Relaxed structures from a DFT study of O at the coincidence interface of W(001) with TiN(001)

They can include metastable forms and reference structures, such as a clean host or a free molecule. Learned potentials proposed many of the starting structures, and made any amorphous part.

A periodic cell (N36OTi36W70), relaxed in r2SCAN with the first 26 atoms held:
143
Lattice="6.3378 6.3378 0 -6.3378 6.3378 0 -0.3245 -0.1591 23.2528" pbc="T T T"
N -2.118 2.062 18.87
N -2.119 6.201 18.91
Ti 0.068 2.067 19.05
Ti -2.116 4.141 18.964
Ti 2.026 4.206 18.97
Ti -4.272 6.193 19.004
Ti 0.036 6.19 19.003
Ti 2.041 8.398 19.037
Ti 0.068 10.536 18.996
N -4.201 4.13 19.093
N -0.037 4.132 19.072
Ti 4.22 6.175 19.131
N -6.37 6.317 19.1
N 2.133 6.314 19.102
N -4.193 8.297 19.132
N -0.04 8.288 19.119
Ti -2.117 8.389 19.137
N -2.12 10.441 19.359
W -0.519 0.673 21.23
W -3.765 3.986 21.232
W -0.496 3.985 21.228
W 2.596 7.008 21.234
W -3.68 7.329 21.275
W -0.574 7.338 21.261
W 2.849 3.907 21.353
W -0.785 10.265 21.368
W -0.258 0.993 1.137
W -3.421 4.152 1.128
W -0.272 4.152 1.127
W -3.441 7.305 1.147
W -0.252 7.304 1.148
W 2.902 7.331 1.14
W 2.892 4.156 1.158
W -0.25 10.494 1.164
W -1.865 2.577 2.696
W 1.298 2.573 2.715
W -5.032 5.744 2.718
W -1.864 5.736 2.697
W 1.303 5.743 2.716
W 4.471 5.752 2.733
W -1.865 8.91 2.749
W 1.311 8.91 2.72
W -0.299 1 4.301
W -3.467 4.164 4.298
W -0.294 4.167 4.305
W 2.872 4.165 4.306
W -3.468 7.334 4.308
W -0.294 7.336 4.309
W 2.87 7.335 4.314
W -0.3 10.505 4.306
W -1.897 2.589 5.872
W 1.271 2.589 5.892
W -5.082 5.765 5.891
W -1.896 5.761 5.856
W 1.27 5.759 5.894
W 4.433 5.759 5.906
W -1.902 8.925 5.913
W 1.259 8.925 5.905
W -3.515 4.215 7.425
W -0.323 1.014 7.465
W -0.339 4.17 7.48
W 2.832 4.174 7.451
W -3.499 7.339 7.485
W -0.334 7.332 7.482
W 2.835 7.376 7.497
W -0.337 10.507 7.451
W -1.949 2.668 9.024
W -1.946 5.738 8.993
W 1.218 2.608 9.097
W -5.125 5.757 9.099
W 1.231 5.753 9.099
W 4.383 5.786 9.071
W -1.937 8.913 9.089
W 1.223 9.01 9.153
O 2.907 9.461 10.385
W 2.75 4.163 10.549
W -0.402 10.56 10.528
W -0.422 1.185 10.571
W -3.493 7.148 10.581
W -0.42 7.118 10.586
W 2.821 7.391 10.593
Ti -4.122 4.108 12.016
N -0.012 1.941 12.58
Ti 0.005 4.103 12.578
N 2.177 4.107 12.629
N -4.107 6.24 12.559
N -0.012 6.277 12.571
N 2.222 8.297 12.638
N 0.089 10.454 12.63
Ti -2.064 2.058 12.74
N -2.098 4.095 12.671
Ti -6.193 6.142 12.728
Ti -2.061 6.127 12.699
Ti 2.064 6.129 12.709
Ti -4.279 8.423 12.71
Ti 0.152 8.432 12.75
N 4.285 6.182 12.843
N -2.065 8.365 12.798
Ti -2.048 10.439 12.792
Ti 0.023 1.993 14.729
N 0.02 4.113 14.704
Ti 0.011 6.235 14.735
N -2.076 2.004 14.792
N -4.193 4.116 14.799
Ti -2.126 4.124 14.784
Ti 2.143 4.12 14.796
N -6.3 6.234 14.826
Ti -4.165 6.205 14.762
N -2.08 6.217 14.785
N 2.136 6.235 14.824
Ti 4.245 6.246 14.772
N -4.201 8.334 14.813
Ti -2.093 8.306 14.759
N 0.032 8.341 14.831
Ti 2.156 8.353 14.773
Ti 0.075 10.459 14.829
N -2.077 10.449 14.865
N 0.025 2.014 16.907
Ti -4.206 4.114 16.934
N -2.102 4.123 16.893
Ti 0.005 4.112 16.882
N 2.128 4.122 16.915
N -4.214 6.239 16.899
N 0.014 6.236 16.894
Ti -2.102 6.289 16.939
N 2.115 8.352 16.918
N 0.012 10.461 16.932
Ti -2.096 1.973 16.956
N 4.237 6.217 16.97
Ti -6.346 6.268 16.956
Ti 2.146 6.263 16.954
Ti -4.186 8.345 16.963
Ti -0.021 8.339 16.959
N -2.102 8.368 16.974
Ti -2.1 10.451 16.993
W -2.153 2.392 22.73
W -2.152 5.573 22.733
W 0.999 2.402 22.767
W -5.311 5.559 22.761
W 1.003 5.563 22.754
W 4.182 5.596 22.845
W 1.032 8.744 22.774
W -2.152 8.713 22.91

A slab (N36OTi36W71), relaxed in r2SCAN with the first 26 atoms held:
144
Lattice="6.3378 6.3378 0 -6.3378 6.3378 0 0 0 34.14" pbc="T T F"
N 4.22 8.4 12.74
Ti -2.116 4.141 12.835
Ti 2.026 4.206 12.84
N -2.119 6.201 12.781
Ti 0.068 2.067 12.921
N -0.037 4.132 12.942
Ti -4.272 6.193 12.874
Ti 0.036 6.19 12.873
Ti 2.041 8.398 12.907
Ti 0.068 10.536 12.866
Ti 4.22 6.175 13.001
N 2.133 6.314 12.973
N 6.306 6.317 12.971
N -4.193 8.297 13.003
N -0.04 8.288 12.989
Ti -2.117 8.389 13.007
N 2.137 10.468 12.963
N -2.12 10.441 13.229
W -0.519 0.673 15.1
W -3.765 3.986 15.102
W -0.496 3.985 15.098
W 2.596 7.008 15.104
W -3.68 7.329 15.145
W -0.574 7.338 15.132
W 2.849 3.907 15.223
W -0.785 10.265 15.238
N -0.006 2.019 6.5
N -2.118 4.13 6.495
N 2.115 4.128 6.528
N -4.228 6.247 6.506
N -0.008 6.249 6.504
N 4.22 6.244 6.501
N -2.118 8.356 6.508
N 2.109 8.357 6.502
N -0.013 10.467 6.529
Ti 4.22 8.356 6.644
Ti -0.006 4.13 6.667
Ti -2.119 6.246 6.652
Ti 2.112 6.244 6.678
Ti -4.228 8.355 6.68
Ti -0.008 8.356 6.681
Ti -2.117 10.469 6.691
Ti 2.108 10.469 6.669
Ti -0.009 12.582 6.679
N -2.118 6.246 8.645
N 4.22 8.355 8.639
Ti 0.002 2.018 8.665
Ti -2.118 4.134 8.656
N -0.006 4.13 8.655
Ti 2.105 4.136 8.713
Ti -4.238 6.241 8.677
Ti 0.003 6.241 8.674
N 2.113 6.247 8.68
Ti 4.22 6.242 8.66
N -4.227 8.359 8.685
Ti -2.118 8.358 8.667
N -0.009 8.359 8.684
Ti 2.101 8.357 8.668
N -2.117 10.47 8.699
Ti -0.002 10.474 8.714
N 2.108 10.468 8.658
N -0.01 12.584 8.683
Ti -0.018 4.121 10.746
N 0.006 2.024 10.804
N -2.119 4.133 10.767
N 2.114 4.132 10.808
N -4.233 6.245 10.794
N -0.003 6.246 10.791
N 4.22 6.23 10.835
Ti -2.118 6.289 10.802
Ti 2.136 6.277 10.795
Ti -4.198 8.348 10.82
Ti -0.041 8.347 10.816
Ti 4.224 8.325 10.817
N -2.118 8.373 10.847
N 2.097 8.361 10.803
Ti -2.116 10.46 10.843
N -0.012 10.47 10.819
Ti 2.116 10.46 10.755
Ti -0.033 12.614 10.8
W -2.13 2.386 16.592
W 1.019 2.395 16.637
W -5.287 5.553 16.622
W -2.129 5.564 16.599
W 1.024 5.552 16.619
W 1.056 8.735 16.636
W 4.202 5.591 16.712
W -2.13 8.705 16.778
W -3.706 3.978 18.246
W -0.558 3.976 18.248
W -0.543 0.816 18.256
W 2.607 3.981 18.276
W -3.725 7.129 18.265
W -0.537 7.129 18.26
W 2.616 7.155 18.26
W -0.533 10.318 18.282
W -2.132 2.394 19.809
W 1.03 2.389 19.833
W -5.298 5.56 19.828
W -2.132 5.554 19.819
W 1.036 5.561 19.831
W 4.207 5.568 19.849
W 1.044 8.729 19.829
W -2.131 8.727 19.864
W -0.549 0.808 21.416
W -3.715 3.974 21.412
W -0.547 3.975 21.424
W 2.621 3.975 21.418
W -3.716 7.144 21.419
W -0.546 7.143 21.411
W 2.622 7.145 21.429
W -0.547 10.315 21.421
W -2.127 2.391 22.986
W 1.032 2.394 23.009
W -5.302 5.562 22.997
W -2.125 5.556 22.997
W 1.033 5.556 23.009
W 4.199 5.562 23.012
W -2.136 8.728 23.013
W 1.039 8.723 22.994
W -0.552 0.816 24.58
W -3.707 3.975 24.558
W -0.536 3.978 24.612
W 2.599 3.965 24.557
W -0.557 7.126 24.553
W 2.617 7.141 24.608
W -3.698 7.159 24.576
W -0.548 10.311 24.561
W -2.136 2.402 26.12
W -5.262 5.585 26.133
W 0.99 8.707 26.148
W 1.039 2.385 26.222
W 4.183 5.521 26.17
W -2.115 5.571 26.2
W 1.038 5.57 26.224
W -2.145 8.728 26.215
W 2.597 3.942 27.565
W -3.676 7.099 27.582
W -0.561 7.174 27.571
W 2.417 10.187 27.61
W -0.333 10.485 27.603
W 5.612 6.983 27.734
W 2.831 7.358 27.79
O 4.23 7.227 29.085

A slab (N36OTi36W71), relaxed in r2SCAN with the first 26 atoms held:
144
Lattice="6.3378 6.3378 0 -6.3378 6.3378 0 0 0 34.14" pbc="T T F"
N 4.22 8.4 12.74
Ti -2.116 4.141 12.835
Ti 2.026 4.206 12.84
N -2.119 6.201 12.781
Ti 0.068 2.067 12.921
N -0.037 4.132 12.942
Ti -4.272 6.193 12.874
Ti 0.036 6.19 12.873
Ti 2.041 8.398 12.907
Ti 0.068 10.536 12.866
Ti 4.22 6.175 13.001
N 2.133 6.314 12.973
N 6.306 6.317 12.971
N -4.193 8.297 13.003
N -0.04 8.288 12.989
Ti -2.117 8.389 13.007
N 2.137 10.468 12.963
N -2.12 10.441 13.229
W -0.519 0.673 15.1
W -3.765 3.986 15.102
W -0.496 3.985 15.098
W 2.596 7.008 15.104
W -3.68 7.329 15.145
W -0.574 7.338 15.132
W 2.849 3.907 15.223
W -0.785 10.265 15.238
N -0.006 2.019 6.5
N -2.119 4.13 6.495
N 2.115 4.129 6.529
N -4.228 6.247 6.506
N -0.008 6.248 6.504
N 4.22 6.244 6.501
N -2.118 8.357 6.508
N 2.108 8.357 6.502
N -0.013 10.467 6.53
Ti 4.22 8.357 6.645
Ti -0.006 4.13 6.667
Ti -2.119 6.245 6.652
Ti 2.111 6.245 6.678
Ti -4.227 8.356 6.68
Ti -0.009 8.356 6.681
Ti -2.118 10.47 6.691
Ti 2.108 10.469 6.669
Ti -0.009 12.583 6.679
N -2.118 6.246 8.645
N 4.22 8.356 8.639
Ti 0.002 2.018 8.665
Ti -2.118 4.134 8.656
N -0.006 4.13 8.655
Ti 2.105 4.136 8.712
Ti -4.238 6.241 8.677
Ti 0.003 6.241 8.674
N 2.113 6.247 8.68
Ti 4.22 6.242 8.66
N -4.227 8.359 8.685
Ti -2.118 8.358 8.667
N -0.009 8.359 8.684
Ti 2.1 8.357 8.668
N -2.118 10.47 8.699
Ti -0.003 10.474 8.714
N 2.107 10.468 8.659
N -0.01 12.584 8.683
Ti -0.018 4.121 10.746
N 0.006 2.024 10.804
N -2.119 4.133 10.767
N 2.114 4.132 10.808
N -4.233 6.245 10.794
N -0.003 6.246 10.791
N 4.22 6.23 10.835
Ti -2.118 6.288 10.802
Ti 2.136 6.277 10.795
Ti -4.198 8.348 10.82
Ti -0.041 8.347 10.816
Ti 4.224 8.325 10.817
N -2.118 8.374 10.848
N 2.097 8.361 10.803
Ti -2.116 10.46 10.845
N -0.012 10.47 10.82
Ti 2.116 10.46 10.755
Ti -0.034 12.614 10.8
W -2.132 2.387 16.592
W 1.018 2.396 16.636
W -5.289 5.554 16.622
W -2.131 5.566 16.598
W 1.023 5.553 16.62
W 1.053 8.736 16.636
W 4.201 5.592 16.711
W -2.132 8.706 16.778
W -3.71 3.977 18.246
W -0.56 3.977 18.246
W -0.546 0.817 18.255
W 2.603 3.983 18.275
W -3.729 7.13 18.267
W -0.54 7.13 18.261
W 2.612 7.156 18.259
W -0.537 10.321 18.283
W -2.138 2.396 19.811
W 1.026 2.391 19.831
W -5.302 5.561 19.827
W -2.137 5.555 19.816
W 1.03 5.563 19.831
W 4.201 5.569 19.846
W 1.038 8.73 19.83
W -2.136 8.729 19.864
W -0.555 0.809 21.411
W -3.722 3.977 21.411
W -0.554 3.978 21.421
W 2.614 3.977 21.416
W -3.721 7.147 21.426
W -0.554 7.146 21.415
W 2.614 7.148 21.423
W -0.553 10.317 21.422
W -2.136 2.393 22.987
W 1.027 2.395 23
W -5.306 5.566 22.996
W -2.133 5.56 22.992
W 1.025 5.558 23.008
W 4.193 5.563 23.008
W -2.143 8.73 23.016
W 1.028 8.726 23.001
W -0.558 0.821 24.568
W -3.72 3.97 24.558
W -0.539 3.972 24.601
W 2.583 3.975 24.551
W -0.561 7.128 24.569
W 2.61 7.142 24.597
W -3.716 7.164 24.592
W -0.549 10.326 24.564
W -2.125 2.41 26.147
W -5.288 5.593 26.147
W -2.132 5.559 26.133
W 1.033 2.393 26.203
W 1.022 5.543 26.226
W 4.165 5.528 26.183
W 1 8.709 26.168
W -2.152 8.753 26.178
W 2.564 3.951 27.564
W 5.655 6.984 27.608
W 2.774 7.332 27.626
W 2.429 10.188 27.605
W -0.333 10.502 27.618
W -3.512 7.114 27.741
W -0.691 7.163 27.672
O -2.109 7.073 29.027

A slab (N36OTi36W70), relaxed in r2SCAN with the first 26 atoms held:
143
Lattice="6.3378 6.3378 0 -6.3378 6.3378 0 0 0 34.14" pbc="T T F"
N 4.22 8.4 12.74
Ti -2.116 4.141 12.835
Ti 2.026 4.206 12.84
N -2.119 6.201 12.781
Ti 0.068 2.067 12.921
N -0.037 4.132 12.942
Ti -4.272 6.193 12.874
Ti 0.036 6.19 12.873
Ti 2.041 8.398 12.907
Ti 0.068 10.536 12.866
Ti 4.22 6.175 13.001
N 2.133 6.314 12.973
N 6.306 6.317 12.971
N -4.193 8.297 13.003
N -0.04 8.288 12.989
Ti -2.117 8.389 13.007
N 2.137 10.468 12.963
N -2.12 10.441 13.229
W -0.519 0.673 15.1
W -3.765 3.986 15.102
W -0.496 3.985 15.098
W 2.596 7.008 15.104
W -3.68 7.329 15.145
W -0.574 7.338 15.132
W 2.849 3.907 15.223
W -0.785 10.265 15.238
N -0.006 2.019 6.5
N -2.118 4.13 6.495
N 2.115 4.129 6.529
N -4.228 6.247 6.506
N -0.008 6.248 6.504
N 4.22 6.244 6.501
N -2.118 8.356 6.508
N 2.109 8.357 6.502
N -0.013 10.467 6.53
Ti 4.22 8.356 6.644
Ti -0.005 4.13 6.667
Ti -2.119 6.245 6.653
Ti 2.112 6.245 6.678
Ti -4.227 8.355 6.68
Ti -0.009 8.356 6.68
Ti -2.117 10.469 6.691
Ti 2.108 10.469 6.669
Ti -0.009 12.583 6.679
N -2.118 6.246 8.645
N 4.22 8.355 8.639
Ti 0.002 2.017 8.665
Ti -2.119 4.134 8.656
N -0.006 4.13 8.655
Ti 2.105 4.136 8.713
Ti -4.238 6.241 8.677
Ti 0.003 6.241 8.675
N 2.113 6.247 8.68
Ti 4.22 6.242 8.66
N -4.227 8.359 8.685
Ti -2.118 8.358 8.668
N -0.009 8.359 8.684
Ti 2.101 8.357 8.668
N -2.117 10.47 8.699
Ti -0.002 10.474 8.714
N 2.108 10.468 8.659
N -0.01 12.584 8.683
Ti -0.018 4.121 10.746
N 0.006 2.023 10.804
N -2.119 4.133 10.767
N 2.114 4.132 10.809
N -4.233 6.245 10.794
N -0.003 6.245 10.791
N 4.22 6.23 10.835
Ti -2.118 6.288 10.802
Ti 2.136 6.277 10.796
Ti -4.198 8.348 10.82
Ti -0.041 8.347 10.816
Ti 4.224 8.325 10.817
N -2.118 8.373 10.847
N 2.097 8.361 10.803
Ti -2.116 10.46 10.843
N -0.012 10.47 10.82
Ti 2.116 10.46 10.755
Ti -0.034 12.614 10.801
W -2.131 2.386 16.595
W 1.019 2.396 16.637
W -5.287 5.554 16.624
W -2.129 5.565 16.598
W 1.024 5.553 16.62
W 1.054 8.735 16.637
W 4.202 5.591 16.713
W -2.131 8.705 16.779
W -0.558 3.976 18.247
W -0.544 0.817 18.255
W -3.707 3.976 18.25
W 2.605 3.98 18.28
W -3.727 7.129 18.266
W -0.538 7.129 18.266
W 2.615 7.155 18.259
W -0.536 10.319 18.281
W -2.134 2.395 19.814
W 1.028 2.391 19.833
W -5.3 5.561 19.831
W -2.134 5.554 19.814
W 1.032 5.56 19.83
W 4.205 5.568 19.848
W 1.042 8.73 19.829
W -2.135 8.727 19.867
W -0.551 0.809 21.407
W -3.718 3.977 21.42
W -0.551 3.977 21.422
W 2.619 3.975 21.425
W -3.721 7.142 21.423
W -0.55 7.142 21.428
W 2.62 7.147 21.421
W -0.548 10.314 21.415
W -2.13 2.398 22.993
W 1.032 2.401 23.003
W -5.303 5.563 22.997
W -2.134 5.562 22.988
W 1.024 5.559 22.995
W 4.197 5.558 23.002
W -2.131 8.721 23.019
W 1.031 8.722 22.992
W -0.558 0.819 24.543
W -0.559 10.303 24.548
W -3.717 3.979 24.59
W -0.548 3.992 24.618
W 2.609 3.969 24.581
W -0.554 7.123 24.621
W 2.616 7.135 24.585
W -3.707 7.157 24.584
W -5.318 5.582 26.148
W -2.145 5.553 26.137
W -2.138 2.389 26.167
W 1.009 2.4 26.206
W 4.2 5.541 26.186
W 1.1 5.552 26.171
W -2.159 8.737 26.231
W 1.003 8.713 26.155
W -0.63 0.744 27.549
W -3.806 3.928 27.646
W 2.616 3.951 27.577
W -3.727 7.088 27.612
W 2.716 7.274 27.599
W -0.405 10.373 27.564
O -2.71 5.493 28.266

A slab (N36OTi36W71), relaxed in r2SCAN with the first 26 atoms held:
144
Lattice="6.3378 6.3378 0 -6.3378 6.3378 0 0 0 34.14" pbc="T T F"
N 4.22 8.4 12.74
Ti -2.116 4.141 12.835
Ti 2.026 4.206 12.84
N -2.119 6.201 12.781
Ti 0.068 2.067 12.921
N -0.037 4.132 12.942
Ti -4.272 6.193 12.874
Ti 0.036 6.19 12.873
Ti 2.041 8.398 12.907
Ti 0.068 10.536 12.866
Ti 4.22 6.175 13.001
N 2.133 6.314 12.973
N 6.306 6.317 12.971
N -4.193 8.297 13.003
N -0.04 8.288 12.989
Ti -2.117 8.389 13.007
N 2.137 10.468 12.963
N -2.12 10.441 13.229
W -0.519 0.673 15.1
W -3.765 3.986 15.102
W -0.496 3.985 15.098
W 2.596 7.008 15.104
W -3.68 7.329 15.145
W -0.574 7.338 15.132
W 2.849 3.907 15.223
W -0.785 10.265 15.238
O -4.225 8.377 4.383
Ti -4.227 8.362 6.015
N -0.019 2.019 6.542
N -2.117 4.136 6.504
N -4.23 6.235 6.541
N 4.221 6.247 6.511
N -0.009 6.251 6.514
N 2.111 8.36 6.498
N -0.011 10.471 6.539
N 2.115 4.149 6.561
N -2.107 8.359 6.55
Ti 4.203 8.359 6.642
Ti 0.002 4.132 6.664
Ti -2.124 6.255 6.651
Ti 2.113 6.262 6.673
Ti 0.013 8.357 6.677
Ti -2.127 10.467 6.686
Ti 2.111 10.457 6.665
Ti 0.001 12.593 6.675
N -0.007 4.136 8.647
N -2.115 6.245 8.639
N 4.23 8.358 8.631
Ti 0.058 2.021 8.659
Ti -2.125 4.126 8.653
Ti 2.102 4.079 8.699
N 2.113 6.237 8.671
Ti -4.238 6.306 8.664
Ti 0.009 6.253 8.673
Ti 4.218 6.255 8.658
N -4.225 8.36 8.731
Ti -2.162 8.359 8.66
N -0.022 8.362 8.677
Ti 2.096 8.363 8.668
N -2.115 10.476 8.687
Ti 0.007 10.468 8.707
N 2.108 10.488 8.653
N -0.009 12.585 8.674
Ti -0.018 4.12 10.731
N 0.009 2.026 10.8
N -2.118 4.135 10.766
N 2.116 4.131 10.805
N -0.003 6.247 10.789
N 4.221 6.231 10.833
N -4.233 6.254 10.796
Ti -2.121 6.29 10.793
Ti 2.138 6.281 10.796
Ti -0.038 8.349 10.81
Ti 4.22 8.328 10.815
N -2.122 8.375 10.847
N 2.098 8.361 10.806
Ti -2.117 10.46 10.801
N -0.013 10.473 10.817
Ti 2.119 10.455 10.752
Ti -0.031 12.618 10.783
Ti -4.194 8.359 10.889
W -2.13 2.387 16.593
W 1.019 2.396 16.637
W -5.287 5.555 16.623
W -2.128 5.564 16.599
W 1.026 5.551 16.621
W 1.056 8.735 16.639
W 4.204 5.593 16.712
W -2.13 8.706 16.778
W -3.706 3.977 18.247
W -0.557 3.976 18.248
W -0.542 0.816 18.257
W 2.608 3.981 18.276
W -3.724 7.129 18.267
W -0.536 7.129 18.261
W 2.617 7.156 18.261
W -0.533 10.319 18.284
W -2.132 2.395 19.811
W 1.031 2.39 19.831
W -5.298 5.56 19.831
W -2.132 5.554 19.818
W 1.036 5.562 19.833
W 4.207 5.569 19.847
W 1.044 8.73 19.832
W -2.13 8.728 19.864
W -0.549 0.808 21.415
W -3.716 3.974 21.413
W -0.547 3.976 21.421
W 2.622 3.976 21.417
W -3.716 7.145 21.419
W -0.546 7.143 21.412
W 2.622 7.147 21.425
W -0.546 10.315 21.423
W -2.13 2.393 22.987
W 1.032 2.395 22.999
W -5.299 5.562 23
W -2.127 5.555 22.996
W 1.032 5.556 23.007
W 4.202 5.561 23.007
W -2.133 8.727 23.013
W 1.038 8.725 23.001
W -0.552 0.819 24.573
W -3.705 3.971 24.572
W -0.541 3.982 24.613
W 2.6 3.964 24.555
W -0.558 7.122 24.554
W 2.62 7.143 24.597
W -3.697 7.162 24.574
W -0.548 10.313 24.571
W -2.112 2.413 26.147
W -5.27 5.591 26.145
W 1.054 2.394 26.198
W 4.172 5.52 26.169
W -2.128 5.577 26.197
W 1.029 5.552 26.217
W -2.132 8.73 26.213
W 0.997 8.696 26.167
W 2.61 3.948 27.571
W 5.629 6.956 27.629
W -0.572 7.136 27.57
W -3.693 7.163 27.583
W 2.812 7.339 27.643
W 2.432 10.155 27.628
W -0.34 10.52 27.639

A slab (N36OTi36W71), relaxed in r2SCAN with the first 26 atoms held:
144
Lattice="6.3378 6.3378 0 -6.3378 6.3378 0 0 0 34.14" pbc="T T F"
N 4.22 8.4 12.74
Ti -2.116 4.141 12.835
Ti 2.026 4.206 12.84
N -2.119 6.201 12.781
Ti 0.068 2.067 12.921
N -0.037 4.132 12.942
Ti -4.272 6.193 12.874
Ti 0.036 6.19 12.873
Ti 2.041 8.398 12.907
Ti 0.068 10.536 12.866
Ti 4.22 6.175 13.001
N 2.133 6.314 12.973
N 6.306 6.317 12.971
N -4.193 8.297 13.003
N -0.04 8.288 12.989
Ti -2.117 8.389 13.007
N 2.137 10.468 12.963
N -2.12 10.441 13.229
W -0.519 0.673 15.1
W -3.765 3.986 15.102
W -0.496 3.985 15.098
W 2.596 7.008 15.104
W -3.68 7.329 15.145
W -0.574 7.338 15.132
W 2.849 3.907 15.223
W -0.785 10.265 15.238
O 0.03 4.137 4.385
Ti 0.006 4.134 6.017
N -0.004 2.004 6.54
N -2.131 4.133 6.528
N -4.223 6.25 6.518
N 4.222 6.248 6.511
N -0.007 6.266 6.544
N -2.116 8.356 6.519
N 2.114 8.357 6.513
N -0.008 10.467 6.534
N 2.136 4.13 6.56
Ti 4.231 8.363 6.642
Ti -2.108 6.241 6.651
Ti 2.112 6.241 6.674
Ti -4.228 8.363 6.676
Ti -0.006 8.371 6.679
Ti -2.107 10.47 6.689
Ti 2.102 10.47 6.667
Ti -0.006 12.57 6.678
Ti -2.053 4.132 8.648
N -2.119 6.249 8.64
N 4.22 8.354 8.634
Ti 0.002 2.072 8.659
N 0 4.132 8.695
Ti 2.051 4.136 8.703
Ti -4.243 6.235 8.674
Ti 0.004 6.187 8.669
N 2.116 6.25 8.672
Ti 4.231 6.239 8.66
N -0.006 8.35 8.678
N -4.223 8.357 8.678
Ti -2.107 8.366 8.669
Ti 2.098 8.365 8.666
N -2.123 10.471 8.691
Ti 0.002 10.476 8.718
N 2.124 10.469 8.652
N -0.007 12.597 8.677
Ti 2.116 10.461 10.748
N 0.008 2.025 10.805
N -2.112 4.133 10.768
Ti -0.011 4.119 10.817
N 2.115 4.134 10.805
N -4.231 6.246 10.793
N -0.002 6.246 10.789
N 4.219 6.232 10.834
Ti -2.112 6.285 10.794
Ti 2.133 6.274 10.781
Ti -4.2 8.349 10.804
Ti -0.038 8.35 10.81
Ti 4.229 8.33 10.812
N -2.118 8.372 10.846
N 2.1 8.361 10.802
Ti -2.118 10.46 10.834
N -0.012 10.47 10.822
Ti -0.031 12.612 10.794
W -2.13 2.386 16.596
W 1.021 2.395 16.636
W -5.287 5.554 16.623
W -2.129 5.566 16.602
W 1.026 5.554 16.62
W 1.056 8.736 16.637
W 4.203 5.592 16.711
W -2.13 8.706 16.778
W -3.706 3.978 18.247
W -0.558 3.977 18.246
W -0.543 0.817 18.257
W 2.607 3.982 18.277
W -3.724 7.129 18.267
W -0.536 7.13 18.261
W 2.617 7.156 18.261
W -0.534 10.319 18.283
W -2.132 2.396 19.812
W 1.03 2.391 19.831
W -5.298 5.56 19.831
W -2.132 5.555 19.819
W 1.036 5.562 19.833
W 4.207 5.569 19.848
W 1.044 8.73 19.832
W -2.131 8.728 19.864
W -0.549 0.808 21.415
W -3.716 3.975 21.413
W -0.548 3.977 21.42
W 2.622 3.976 21.417
W -3.716 7.145 21.419
W -0.547 7.144 21.412
W 2.621 7.147 21.425
W -0.546 10.315 21.423
W -2.13 2.393 22.987
W 1.032 2.396 22.999
W -5.299 5.562 23
W -2.127 5.556 22.997
W 1.032 5.556 23.006
W 4.202 5.561 23.007
W -2.134 8.728 23.013
W 1.038 8.725 23.001
W -0.552 0.819 24.572
W -3.705 3.971 24.572
W -0.541 3.983 24.612
W 2.6 3.965 24.555
W -0.558 7.123 24.554
W 2.62 7.143 24.597
W -3.697 7.162 24.574
W -0.548 10.313 24.571
W -2.112 2.413 26.147
W -5.271 5.592 26.145
W 1.054 2.394 26.197
W 4.172 5.521 26.169
W -2.128 5.577 26.197
W 1.028 5.552 26.217
W -2.132 8.73 26.213
W 0.997 8.697 26.167
W 2.609 3.948 27.571
W 5.63 6.956 27.629
W -0.572 7.136 27.571
W -3.693 7.164 27.583
W 2.812 7.339 27.643
W 2.432 10.156 27.629
W -0.339 10.52 27.64
